Relaxed surfaces of Zr5Sb3Pd6Sn6 (P2221)

Miller indices refer to the conventional cell with roughly a = 21.6 Å, b = 6.3 Å, c = 6.3 Å. A slab's termination, or an adsorbate's site, needn't be the most stable one. Unless it was free, the lattice is the bulk crystal's, which may come from another functional.

A (100) slab (12 Pd, 6 Sb, 12 Sn and 10 Zr atoms), relaxed in PBEsol:
40
Lattice="6.3306 0 0 0 6.3347 0 0 0 33.8681" pbc="T T F"
Sb 2.041 2.042 7.517
Sb 4.289 4.292 7.517
Sn 5.188 1.144 7.554
Sn 1.143 5.191 7.554
Pd 3.165 0 9.11
Pd 0 3.167 9.11
Zr 1.586 1.586 10.595
Zr 4.745 4.748 10.595
Sn 4.756 1.575 10.663
Sn 1.574 4.759 10.663
Pd 0 0 12.232
Pd 3.165 3.167 12.213
Sn 1.582 1.583 13.769
Zr 4.745 1.586 13.794
Zr 1.585 4.748 13.794
Sn 4.749 4.751 13.769
Pd 3.165 0 15.378
Pd 0 3.167 15.377
Zr 1.583 1.584 16.934
Sb 4.749 1.584 16.934
Sb 1.582 4.751 16.934
Zr 4.747 4.751 16.934
Pd 0 0 18.491
Pd 3.165 3.167 18.49
Sn 1.582 1.584 20.099
Zr 4.745 1.581 20.074
Zr 1.585 4.754 20.074
Sn 4.749 4.751 20.099
Pd 0 3.167 21.636
Pd 3.165 0 21.655
Sn 4.756 1.592 23.205
Sn 1.574 4.743 23.205
Zr 1.586 1.581 23.273
Zr 4.745 4.754 23.273
Pd 0 0 24.758
Pd 3.165 3.167 24.758
Sn 5.188 2.023 26.314
Sn 1.143 4.311 26.314
Sb 2.041 1.125 26.351
Sb 4.289 5.21 26.351
